Relaxed structures from a DFT study of interstitial H in amorphous In-Zn oxide (In:Zn = 5:1)

They can include metastable forms and reference structures, such as a clean host or a free molecule. Learned potentials proposed many of the starting structures, and made any amorphous part.

A periodic cell (HIn60O102Zn12, charge +1), relaxed in r2SCAN:
175
Lattice="13.2983 0 0 0 13.2983 0 0 0 13.2983" pbc="T T T"
O 5.923 11.217 0.038
Zn 6.3 13.137 0.241
In 12.452 5.386 0.269
In 0.743 11.707 0.319
O 11.002 6.913 0.41
In 7.911 10.433 0.38
O 0.763 0.647 0.546
O 0.563 3.703 0.455
In 6.865 5.41 0.482
In 4.294 7.509 0.473
O 8.546 8.369 0.573
O 3.272 2.68 0.835
In 10.945 9.034 0.753
O 2.925 12.155 0.799
O 0.637 6.758 0.929
O 13.006 9.851 0.939
In 10.099 13.046 0.89
O 2.941 8.929 1.098
O 10.033 10.921 1.175
O 3.378 5.51 1.425
Zn 10.105 3.883 1.63
O 11.543 1.211 1.698
O 5.978 7.106 1.703
O 6.114 0.927 1.824
O 8.742 5.514 1.894
In 5.099 2.662 1.982
In 1.977 3.814 2.173
O 6.074 4.487 2.255
O 11.713 4.862 2.299
Zn 10.508 6.467 2.488
In 7.846 7.912 2.536
O 0.815 11.818 2.507
O 8.951 2.693 2.571
O 7.611 10.07 2.595
In 0.137 0.556 2.65
In 1.325 7.224 2.773
O 10.197 8.424 2.836
Zn 2.83 11.883 2.777
O 9.286 13.005 2.842
Zn 4.779 5.936 2.887
Zn 13.078 10.24 2.94
In 7.55 0.99 3.259
O 0.876 2.385 3.26
In 9.569 10.794 3.263
O 3.63 3.165 3.472
In 7.777 4.368 3.467
In 10.512 1.472 3.621
O 1.122 5.244 3.555
O 0.045 8.497 3.718
O 3.111 7.376 3.772
O 3.011 0.137 3.881
O 4.16 10.949 3.857
O 12.046 0.107 4.087
O 11.485 10.498 4.139
O 7.658 6.694 4.238
O 6.48 2.658 4.29
In 12.417 4.642 4.327
In 6.493 10.635 4.392
O 6.616 12.754 4.415
O 10.981 6.235 4.582
O 5.763 8.744 4.656
In 2.262 1.841 4.783
O 11.336 2.959 4.828
O 4.768 5.525 4.817
In 11.497 8.357 4.774
In 3.718 9.12 4.756
O 8.819 1.371 4.946
In 2.597 5.542 5.064
O 8.559 10.917 5.133
In 4.617 12.864 5.119
In 4.791 3.435 5.265
O 8.264 4.42 5.435
Zn 6.074 6.989 5.392
In 11.956 12.021 5.566
In 9.14 6.226 5.755
O 4.154 1.427 5.976
O 2.665 3.662 6.004
O 9.766 8.258 6.038
In 8.426 12.919 5.951
O 0.751 1.349 6.186
O 0.009 4.798 6.243
In 7.62 2.652 6.294
O 0.404 11.459 6.513
O 5.4 11.471 6.487
O 10.63 0.138 6.553
O 2.087 6.741 6.56
In 11.101 2.184 6.718
O 3.308 9.272 6.749
O 12.455 8.187 6.772
Zn 9.16 10.029 6.852
O 11.046 10.779 7.122
O 7.124 0.838 7.205
O 5.656 3.539 7.231
In 0.955 3.193 7.316
O 5.658 7.078 7.303
O 9.319 2.903 7.473
In 0.202 6.492 7.465
In 1.075 13.166 7.614
O 8.554 11.787 7.737
In 12.872 9.993 7.848
O 8.994 6.174 7.895
In 3.466 7.459 7.874
In 4.417 1.831 8.011
In 10.466 7.687 8.017
In 4.075 10.717 8.055
O 12.334 2.748 8.228
In 6.641 12.328 8.292
In 10.507 12.4 8.419
O 2.245 1.757 8.463
In 5.815 5.262 8.494
Zn 6.868 8.409 8.498
O 8.722 9.007 8.541
O 2.444 11.933 8.58
O 4.759 13.15 8.61
O 11.894 6.165 8.861
O 6.02 10.246 8.939
O 12.663 12.907 8.865
O 1.398 7.178 9.095
O 1.017 4.193 9.264
In 8.957 2.603 9.408
O 3.975 5.888 9.376
O 11.473 8.985 9.351
O 3.741 8.861 9.468
O 0.595 10.291 9.637
O 10.039 0.831 9.672
O 7.205 4.066 9.665
In 12.158 4.161 9.789
O 6.658 6.91 9.814
In 8.538 5.777 9.974
O 4.726 2.312 10.06
O 10.094 4.153 10.29
In 1.722 2.404 10.384
In 1.853 8.785 10.371
In 9.565 9.597 10.432
O 10.248 11.648 10.392
O 6.851 12.696 10.456
In 4.655 0.183 10.649
In 1.77 5.69 10.556
In 1.822 11.859 10.561
In 12.005 0.3 10.687
O 9.731 7.271 10.815
In 11.857 7.31 10.764
In 4.784 7.353 10.779
In 6.062 10.617 11.046
O 12.98 2.193 11.124
Zn 12.439 10.275 11.117
O 4.071 11.494 11.081
O 2.429 0.561 11.228
In 8.825 13.129 11.205
In 6.311 2.82 11.271
O 8.261 2.096 11.413
O 12.876 5.504 11.428
O 0.11 8.411 11.522
O 7.948 10.088 11.606
O 2.335 3.977 11.694
O 13.217 12.065 11.682
O 2.682 7.233 11.771
O 10.975 9.379 12.009
Zn 9.446 3.642 12.106
O 5.028 8.915 12.197
O 1.923 10.329 12.202
O 8.311 5.283 12.272
O 10.854 0.583 12.424
O 5.164 6.069 12.478
O 4.978 0.881 12.565
Zn 9.272 6.967 12.734
In 3.894 4.426 12.934
H 1.152 3.783 12.955
O 5.829 3.569 13.113
In 3.894 10.554 13.094
In 12.398 2.022 13.209
O 11.003 3.67 13.212
O 8.249 12.704 13.202
In 2.925 0.81 13.29
In 1.164 8.501 13.27

A periodic cell (HIn60O102Zn12, charge +1), relaxed in HSE06:
175
Lattice="13.2983 0 0 0 13.2983 0 0 0 13.2983" pbc="T T T"
O 5.934 11.18 0.052
In 12.458 5.387 0.276
In 0.751 11.681 0.325
Zn 6.298 13.105 0.265
O 11.012 6.915 0.409
In 7.92 10.411 0.364
O 0.744 0.619 0.55
O 0.558 3.699 0.469
In 6.86 5.384 0.475
In 4.348 7.525 0.471
O 8.539 8.358 0.574
In 10.955 9.033 0.747
O 3.254 2.665 0.805
O 2.904 12.123 0.807
O 0.646 6.762 0.932
O 13.021 9.833 0.93
In 10.084 13.033 0.888
O 2.98 8.92 1.054
O 10.027 10.91 1.178
O 3.389 5.464 1.428
O 11.537 1.191 1.7
Zn 10.124 3.889 1.652
O 5.997 7.057 1.698
O 6.169 0.948 1.823
In 5.088 2.63 1.901
O 8.748 5.503 1.911
In 1.995 3.778 2.186
O 6.12 4.413 2.226
O 11.728 4.88 2.315
Zn 10.514 6.472 2.487
In 7.864 7.894 2.527
O 0.802 11.811 2.509
In 0.117 0.534 2.647
O 8.977 2.69 2.597
O 7.618 10.048 2.585
Zn 4.8 5.833 2.842
In 1.274 7.196 2.795
O 10.2 8.425 2.825
Zn 2.832 11.886 2.793
O 9.276 13 2.83
Zn 13.058 10.235 2.937
O 0.929 2.32 3.244
In 7.552 0.996 3.286
In 9.557 10.798 3.259
O 3.673 3.111 3.439
In 7.797 4.344 3.474
In 10.514 1.458 3.623
O 1.126 5.214 3.559
O -0.001 8.483 3.705
O 3.028 7.41 3.81
O 4.177 10.935 3.858
O 3.004 0.09 3.961
O 12.043 0.104 4.098
O 11.463 10.506 4.146
O 7.667 6.712 4.239
O 6.513 2.665 4.343
In 6.476 10.638 4.326
In 12.402 4.657 4.353
O 6.593 12.744 4.411
O 10.981 6.246 4.598
O 5.751 8.767 4.663
In 2.268 1.818 4.799
O 11.363 2.944 4.822
O 4.754 5.511 4.773
In 11.482 8.367 4.777
In 3.714 9.127 4.76
O 8.832 1.346 4.949
In 2.6 5.557 5.057
O 8.533 10.927 5.119
In 4.623 12.875 5.165
In 4.784 3.419 5.251
O 8.287 4.427 5.434
Zn 6.057 6.996 5.361
In 11.939 12.023 5.575
In 9.14 6.241 5.749
O 4.157 1.443 6.002
O 2.647 3.663 5.954
O 9.774 8.269 6.04
In 8.405 12.912 5.954
O 0.78 1.354 6.224
In 7.62 2.654 6.291
O 0.006 4.82 6.254
O 0.375 11.473 6.532
O 5.357 11.508 6.541
O 10.635 0.143 6.566
O 2.112 6.694 6.597
In 11.096 2.182 6.707
O 3.313 9.264 6.748
O 12.463 8.212 6.777
Zn 9.149 10.049 6.851
O 11.035 10.796 7.138
O 7.113 0.833 7.172
O 5.636 3.559 7.226
In 0.96 3.21 7.315
O 5.658 7.08 7.279
O 9.312 2.872 7.469
In 0.21 6.521 7.457
In 1.06 13.162 7.632
O 8.532 11.807 7.74
O 9.034 6.196 7.88
In 3.48 7.46 7.875
In 12.856 10.013 7.859
In 4.405 1.863 8.039
In 10.476 7.718 8.008
In 4.057 10.706 8.061
O 12.318 2.79 8.2
In 6.614 12.353 8.295
In 10.489 12.416 8.423
O 2.252 1.815 8.488
In 5.817 5.291 8.461
Zn 6.864 8.44 8.515
O 8.73 9.019 8.547
O 2.451 11.954 8.586
O 4.767 13.213 8.662
O 11.904 6.202 8.855
O 6.001 10.264 8.95
O 12.65 12.918 8.877
O 1.389 7.168 9.102
O 0.987 4.197 9.276
In 9.012 2.619 9.407
O 4.002 5.904 9.359
O 11.469 8.995 9.357
O 3.727 8.857 9.461
O 7.241 4.123 9.611
O 0.612 10.288 9.625
O 10.043 0.833 9.691
In 12.148 4.212 9.739
O 6.656 6.925 9.801
In 8.546 5.817 9.938
O 4.785 2.33 10.088
O 10.108 4.184 10.275
In 1.682 2.406 10.399
In 1.846 8.775 10.359
In 9.569 9.612 10.434
O 10.22 11.66 10.383
O 6.858 12.694 10.462
In 1.719 5.694 10.571
In 1.846 11.856 10.567
In 4.679 0.218 10.692
In 12.008 0.27 10.71
In 4.773 7.346 10.773
O 9.739 7.269 10.817
In 11.854 7.325 10.761
In 6.067 10.63 11.046
O 12.977 2.15 11.147
Zn 12.467 10.26 11.133
O 4.087 11.511 11.092
O 2.42 0.567 11.222
In 6.369 2.95 11.203
In 8.818 13.139 11.197
O 8.269 2.14 11.377
O 12.854 5.516 11.428
O 0.113 8.407 11.527
O 7.94 10.066 11.599
O 2.317 3.989 11.684
O 2.664 7.226 11.747
O 13.238 12.047 11.688
O 10.972 9.384 12.01
Zn 9.473 3.676 12.094
O 5.027 8.908 12.174
O 1.934 10.317 12.186
O 8.295 5.282 12.276
O 10.86 0.561 12.437
O 5.146 6.069 12.479
O 4.91 0.794 12.643
Zn 9.277 6.963 12.732
In 3.87 4.428 12.917
H 1.141 3.774 12.974
O 5.801 3.571 13.057
In 3.899 10.555 13.077
In 12.388 2.007 13.215
O 11.01 3.665 13.229
O 8.256 12.694 13.182
In 2.881 0.781 13.288
In 1.197 8.481 13.258

A periodic cell (HIn60O102Zn12, charge -1), relaxed in r2SCAN:
175
Lattice="13.2983 0 0 0 13.2983 0 0 0 13.2983" pbc="T T T"
O 5.974 11.232 0.038
In 12.562 5.311 0.231
Zn 6.332 13.144 0.239
In 8.02 10.439 0.337
In 0.776 11.692 0.315
In 6.884 5.442 0.399
O 11.161 6.907 0.428
O 0.483 3.637 0.539
O 8.998 8.55 0.518
O 0.775 0.598 0.56
In 4.738 7.809 0.726
In 11.103 9.075 0.683
O 3.289 2.651 0.836
O 2.979 12.205 0.791
O 0.718 6.743 0.872
O 13.132 9.825 0.936
In 10.158 13.07 0.873
O 3.077 9.04 1.035
O 6.709 7.388 1.096
O 10.246 10.998 1.256
Zn 10.114 3.921 1.624
O 3.13 5.327 1.607
O 11.546 1.23 1.696
O 6.118 1.023 1.757
O 8.822 5.536 1.896
In 5.096 2.772 2.003
In 1.824 3.694 2.155
O 6 4.694 2.253
O 11.722 4.859 2.344
Zn 10.656 6.484 2.446
In 8.146 7.9 2.472
O 7.707 10.068 2.542
O 0.841 11.776 2.526
In 0.101 0.491 2.644
O 8.926 2.742 2.568
H 4.675 7.476 2.593
In 1.227 7.089 2.776
Zn 2.857 11.87 2.751
O 9.249 13.061 2.808
Zn 4.493 5.873 2.918
O 10.234 8.362 2.93
Zn 13.083 10.193 2.94
In 7.529 1.046 3.215
O 0.846 2.268 3.331
In 9.627 10.869 3.258
In 7.749 4.463 3.429
O 3.595 3.089 3.486
In 10.485 1.491 3.599
O 1.043 5.159 3.617
O 13.186 8.395 3.599
O 4.234 10.917 3.761
O 2.98 0.027 3.975
O 11.965 0.049 4.047
O 2.711 7.431 4.125
O 6.422 2.728 4.196
O 7.66 6.721 4.206
O 11.503 10.477 4.177
In 6.518 10.603 4.286
O 6.622 12.744 4.343
In 12.36 4.622 4.365
O 10.954 6.191 4.711
O 5.739 8.768 4.734
In 3.7 9.141 4.699
In 2.275 1.788 4.796
In 11.463 8.326 4.814
O 8.771 1.399 4.931
O 11.302 2.93 4.861
O 4.605 5.564 4.863
O 8.56 10.912 5.098
In 4.653 12.846 5.117
In 2.374 5.53 5.235
In 4.735 3.481 5.254
Zn 6.033 6.959 5.3
O 8.178 4.436 5.422
In 11.947 12.021 5.575
In 9.076 6.223 5.779
O 4.196 1.422 5.947
In 8.378 12.917 5.891
O 2.646 3.597 6.033
O 9.735 8.243 6.105
O 0.743 1.304 6.189
O 0.108 4.811 6.205
In 7.548 2.659 6.259
O 10.575 0.138 6.519
O 0.384 11.443 6.525
O 5.404 11.451 6.465
In 10.987 2.179 6.743
O 12.506 8.188 6.729
O 3.3 9.293 6.707
Zn 9.149 10.034 6.851
O 2.146 6.507 6.975
O 7.048 0.822 7.134
O 11.019 10.795 7.127
O 5.641 3.561 7.218
In 0.931 3.143 7.317
O 5.747 7.051 7.283
O 9.213 2.915 7.482
In 0.116 6.461 7.495
In 1.045 13.149 7.631
O 8.527 11.793 7.681
In 3.682 7.52 7.788
In 12.828 9.968 7.839
O 8.802 6.188 7.937
In 4.409 1.802 7.971
In 4.056 10.734 8.043
In 10.35 7.635 8.081
O 12.286 2.753 8.179
In 6.625 12.301 8.252
In 10.462 12.438 8.396
O 2.236 1.718 8.476
In 5.833 5.256 8.541
Zn 6.891 8.373 8.544
O 8.714 9.037 8.581
O 2.414 11.918 8.583
O 4.729 13.089 8.559
O 11.727 6.039 8.741
O 12.606 12.943 8.843
O 5.994 10.215 8.916
O 0.979 4.155 9.223
O 0.871 7.172 9.33
O 11.483 8.937 9.304
In 8.839 2.634 9.426
O 3.962 5.957 9.365
O 3.651 8.865 9.425
O 9.991 0.892 9.639
O 0.55 10.327 9.627
O 7.155 4.078 9.761
In 12.13 4.082 9.811
O 6.607 6.918 9.895
O 4.797 2.243 9.975
In 8.529 5.8 10.063
O 10.056 4.122 10.286
In 1.761 8.778 10.317
O 10.182 11.701 10.335
In 1.74 2.419 10.402
In 1.833 5.647 10.445
O 6.861 12.681 10.411
In 9.625 9.604 10.453
In 4.676 0.168 10.598
In 12.081 7.241 10.574
In 1.832 11.872 10.566
In 11.987 0.32 10.684
O 9.875 7.279 10.791
In 4.691 7.35 10.873
In 6.094 10.607 11.016
O 4.103 11.504 11.049
O 12.983 2.197 11.084
O 2.473 0.569 11.228
Zn 12.497 10.321 11.156
In 8.822 13.166 11.192
In 6.205 2.738 11.388
O 2.639 3.997 11.443
O 12.885 5.432 11.374
O 8.202 2.088 11.456
O 0.044 8.501 11.629
O 7.952 10.04 11.581
O 2.592 7.269 11.653
O 13.253 12.131 11.671
O 10.959 9.699 12.033
Zn 9.441 3.607 12.109
O 5.057 8.98 12.151
O 1.942 10.377 12.175
O 8.396 5.337 12.262
O 10.853 0.641 12.402
O 5.082 0.935 12.482
O 4.985 6.187 12.666
Zn 9.444 6.985 12.733
In 3.921 10.62 13.05
O 5.76 3.677 13.14
In 3.729 4.539 13.06
In 12.479 2.092 13.232
O 10.976 3.671 13.207
In 1.338 8.453 13.236
O 8.3 12.666 13.194
In 2.95 0.84 13.274

A periodic cell (HIn60O102Zn12, charge -1), relaxed in HSE06:
175
Lattice="13.2983 0 0 0 13.2983 0 0 0 13.2983" pbc="T T T"
O 5.974 11.227 0.045
In 12.568 5.322 0.229
Zn 6.339 13.142 0.245
In 8.004 10.426 0.332
In 0.79 11.688 0.309
In 6.872 5.441 0.405
O 11.174 6.932 0.441
O 9.003 8.557 0.527
O 0.767 0.58 0.553
O 0.457 3.636 0.566
In 11.101 9.095 0.645
In 4.746 7.816 0.715
O 3.286 2.627 0.813
O 2.984 12.202 0.791
O 0.745 6.743 0.87
O 13.129 9.833 0.905
In 10.154 13.056 0.878
O 3.089 9.04 0.985
O 6.702 7.372 1.119
O 10.263 10.992 1.269
O 3.143 5.259 1.597
O 11.546 1.21 1.699
Zn 10.132 3.948 1.659
O 6.165 1.058 1.752
O 8.826 5.549 1.927
In 5.087 2.764 1.962
In 1.83 3.667 2.153
O 6.034 4.65 2.25
O 11.734 4.899 2.366
Zn 10.669 6.522 2.451
In 8.139 7.882 2.486
O 7.701 10.057 2.527
O 0.843 11.77 2.515
In 0.09 0.471 2.632
O 8.95 2.742 2.589
H 4.623 7.448 2.564
In 1.184 7.07 2.792
Zn 2.867 11.882 2.767
O 9.247 13.052 2.8
Zn 4.506 5.822 2.891
Zn 13.058 10.195 2.919
O 10.178 8.37 2.987
In 7.542 1.053 3.228
O 0.906 2.208 3.306
In 9.619 10.839 3.256
In 7.77 4.451 3.445
O 3.632 3.048 3.475
O 13.117 8.375 3.534
In 10.494 1.478 3.603
O 1.049 5.142 3.622
O 4.243 10.887 3.747
O 3.002 13.292 4.041
O 11.978 0.054 4.056
O 2.661 7.456 4.132
O 7.658 6.709 4.237
O 11.493 10.485 4.187
In 6.497 10.604 4.232
O 6.456 2.736 4.257
O 6.609 12.732 4.323
In 12.35 4.639 4.387
O 10.971 6.206 4.747
O 5.736 8.775 4.723
In 3.702 9.133 4.694
In 2.289 1.77 4.805
O 4.59 5.555 4.842
In 11.465 8.335 4.835
O 8.79 1.368 4.928
O 11.336 2.915 4.856
O 8.54 10.904 5.085
In 2.378 5.537 5.231
In 4.682 12.873 5.158
In 4.731 3.476 5.252
Zn 6.018 6.965 5.303
O 8.287 4.401 5.41
In 11.935 12.029 5.58
In 9.089 6.223 5.785
In 8.373 12.9 5.881
O 4.199 1.442 5.971
O 2.634 3.6 6.004
O 0.78 1.316 6.218
In 7.551 2.651 6.246
O 0.111 4.833 6.211
O 9.772 8.226 6.16
O 10.588 0.15 6.533
O 0.358 11.472 6.546
O 5.375 11.472 6.496
In 10.975 2.191 6.736
O 12.613 8.241 6.67
O 3.322 9.287 6.699
Zn 9.156 10.041 6.858
O 2.162 6.485 6.983
O 7.03 0.796 7.072
O 11.014 10.817 7.139
O 5.638 3.576 7.218
In 0.931 3.16 7.315
O 5.728 7.044 7.289
O 9.189 2.851 7.498
In 0.115 6.5 7.469
In 1.031 13.155 7.648
O 8.518 11.808 7.677
In 3.68 7.521 7.782
In 12.813 9.974 7.83
O 8.773 6.17 7.946
In 4.39 1.826 7.991
In 4.041 10.732 8.039
In 10.287 7.615 8.14
O 12.268 2.802 8.155
In 6.613 12.316 8.244
In 10.454 12.46 8.4
O 2.236 1.754 8.499
In 5.835 5.258 8.542
Zn 6.865 8.387 8.564
O 8.692 9.044 8.595
O 2.423 11.941 8.592
O 4.739 13.13 8.575
O 11.729 6.066 8.714
O 5.97 10.23 8.925
O 12.597 12.972 8.861
O 0.965 4.152 9.232
O 0.871 7.155 9.32
O 11.475 8.922 9.281
In 8.856 2.643 9.446
O 3.968 5.958 9.368
O 3.634 8.857 9.412
O 0.559 10.317 9.603
O 9.986 0.891 9.667
O 7.157 4.09 9.765
In 12.123 4.121 9.787
O 6.587 6.916 9.899
O 4.822 2.25 9.985
In 8.502 5.799 10.082
O 10.056 4.134 10.285
In 1.75 8.765 10.297
O 10.156 11.7 10.319
In 1.712 2.421 10.416
In 1.886 5.644 10.383
In 9.614 9.621 10.448
O 6.869 12.678 10.403
In 4.679 0.179 10.603
In 12.088 7.247 10.557
In 1.84 11.868 10.566
In 11.992 0.321 10.704
O 9.868 7.27 10.772
In 4.683 7.357 10.877
In 6.098 10.623 11.013
O 12.981 2.186 11.104
Zn 12.517 10.318 11.149
O 4.114 11.519 11.059
O 2.472 0.572 11.226
In 8.818 13.16 11.19
In 6.218 2.741 11.387
O 2.62 4.004 11.437
O 12.825 5.44 11.374
O 8.202 2.1 11.455
O 2.588 7.265 11.62
O 0.055 8.495 11.615
O 7.943 10.03 11.582
O 13.266 12.123 11.663
O 10.965 9.682 11.998
Zn 9.454 3.628 12.113
O 5.065 8.985 12.138
O 1.946 10.384 12.163
O 8.388 5.349 12.282
O 10.867 0.619 12.419
O 5.085 0.926 12.485
O 4.968 6.194 12.672
Zn 9.457 6.994 12.731
In 3.72 4.532 13.04
In 3.923 10.623 13.036
O 5.744 3.693 13.116
In 12.469 2.093 13.245
O 10.972 3.671 13.236
In 1.343 8.448 13.222
O 8.313 12.646 13.182
In 2.941 0.822 13.262

A periodic cell (HIn60O102Zn12, charge +1), relaxed in r2SCAN:
175
Lattice="13.2983 0 0 0 13.2983 0 0 0 13.2983" pbc="T T T"
In 1.117 8.526 0.002
O 5.929 11.202 0.053
In 0.729 11.709 0.322
Zn 6.281 13.129 0.256
In 4.193 7.436 0.381
In 7.944 10.464 0.385
O 0.754 0.632 0.548
In 6.813 5.38 0.463
In 12.411 5.374 0.459
O 0.426 3.735 0.552
O 8.584 8.361 0.65
O 3.24 2.656 0.836
In 10.948 8.984 0.75
O 2.9 12.124 0.785
In 10.12 13.057 0.874
O 0.525 6.849 1.025
O 12.99 9.867 0.964
O 2.925 8.909 1.081
O 10.043 10.921 1.179
O 3.325 5.512 1.363
Zn 10.014 3.893 1.61
O 5.894 7.089 1.649
O 11.527 1.227 1.7
O 6.092 0.93 1.831
O 8.697 5.497 1.877
In 5.04 2.642 2.01
In 1.851 3.792 2.095
O 6.022 4.481 2.248
O 11.545 4.96 2.387
In 7.617 7.977 2.529
O 0.802 11.827 2.523
In 0.105 0.555 2.647
O 8.907 2.715 2.612
O 7.629 10.112 2.603
Zn 4.686 5.915 2.848
Zn 10.292 6.439 2.755
In 1.279 7.254 2.842
O 10.426 8.36 2.773
Zn 2.815 11.893 2.764
O 9.278 13.031 2.827
Zn 13.061 10.251 2.964
In 7.542 1.01 3.248
O 0.838 2.367 3.289
In 9.578 10.857 3.261
O 3.568 3.22 3.462
In 7.711 4.383 3.483
In 10.498 1.487 3.614
O 1.067 5.247 3.564
O 3.122 7.345 3.734
O 3.066 0.175 3.814
O 4.155 10.959 3.839
O 0.118 8.576 3.861
O 12.009 0.096 4.082
O 7.71 6.726 4.196
O 11.462 10.504 4.16
O 6.447 2.654 4.282
In 12.394 4.659 4.371
In 6.508 10.65 4.44
O 6.635 12.77 4.408
O 5.805 8.709 4.475
O 10.956 6.234 4.71
In 3.747 9.103 4.674
In 2.256 1.834 4.756
O 11.309 2.974 4.83
O 4.763 5.524 4.8
In 11.521 8.372 4.818
O 8.805 1.393 4.957
In 2.58 5.517 5.043
O 8.57 10.937 5.138
In 4.63 12.863 5.084
In 4.763 3.435 5.257
Zn 6.079 6.977 5.329
O 8.08 4.51 5.49
In 11.958 12.031 5.579
In 9.109 6.249 5.821
O 4.146 1.409 5.959
O 2.645 3.651 5.995
In 8.412 12.941 5.957
O 9.776 8.278 6.06
O 0.751 1.319 6.169
In 7.595 2.662 6.297
O 13.255 4.798 6.301
O 5.449 11.446 6.433
O 2.07 6.747 6.519
O 0.403 11.45 6.519
O 10.624 0.146 6.558
In 11.09 2.184 6.714
O 3.397 9.282 6.677
Zn 9.183 10.046 6.849
O 12.437 8.158 6.858
O 11.059 10.793 7.139
O 7.08 0.851 7.217
O 5.638 3.527 7.212
O 5.708 7.101 7.239
In 0.953 3.159 7.291
O 9.311 2.937 7.446
In 0.214 6.471 7.534
In 1.085 13.155 7.621
O 8.571 11.812 7.734
In 3.481 7.492 7.803
O 9.092 6.168 7.93
In 12.876 10.006 7.877
In 4.463 1.757 7.986
In 4.102 10.729 8.036
In 10.506 7.718 8.081
O 12.33 2.72 8.226
In 6.671 12.318 8.319
O 2.266 1.713 8.44
In 5.858 5.276 8.41
In 10.52 12.424 8.432
Zn 6.883 8.435 8.471
O 8.728 9.034 8.524
O 2.428 11.881 8.562
O 4.75 13.052 8.601
O 6.04 10.25 8.94
O 12.675 12.889 8.888
O 1.499 7.179 9.045
O 11.961 6.226 9.105
O 1.033 4.194 9.175
O 4.024 5.9 9.281
In 8.993 2.639 9.392
O 3.76 8.86 9.431
O 11.457 9.049 9.411
O 7.225 4.088 9.62
O 10.065 0.87 9.662
O 0.621 10.247 9.656
In 12.192 4.15 9.77
O 6.665 6.912 9.753
O 4.835 2.216 10.002
In 8.537 5.789 9.976
O 10.124 4.183 10.297
In 2.054 5.627 10.35
In 1.725 2.36 10.353
In 1.881 8.741 10.393
In 9.54 9.656 10.424
O 10.2 11.694 10.4
O 6.862 12.685 10.473
In 1.84 11.827 10.558
In 4.677 0.154 10.657
In 12.027 0.32 10.711
In 4.834 7.36 10.743
O 9.6 7.367 10.79
In 11.713 7.392 10.994
O 12.996 2.212 11.11
Zn 12.454 10.274 11.087
In 6.061 10.601 11.062
O 4.074 11.468 11.091
O 2.43 0.527 11.207
In 6.325 2.876 11.234
In 8.831 13.197 11.214
O 8.266 2.125 11.385
O 2.588 3.924 11.433
O 13.17 5.201 11.518
O 0.141 8.318 11.522
O 7.929 10.031 11.638
O 2.755 7.184 11.72
O 13.226 12.055 11.677
H 0.376 4.49 11.969
O 10.979 9.447 12.019
Zn 9.445 3.654 12.1
O 5.03 8.899 12.186
O 1.919 10.292 12.193
O 8.275 5.282 12.255
O 10.863 0.626 12.423
O 5.164 6.018 12.422
O 4.939 0.837 12.584
Zn 9.176 6.983 12.725
In 3.861 4.366 12.931
O 5.821 3.53 13.101
O 11.137 6.924 13.144
In 3.894 10.527 13.105
In 12.453 2.113 13.249
O 10.951 3.688 13.242
O 8.252 12.721 13.205
In 2.9 0.791 13.278
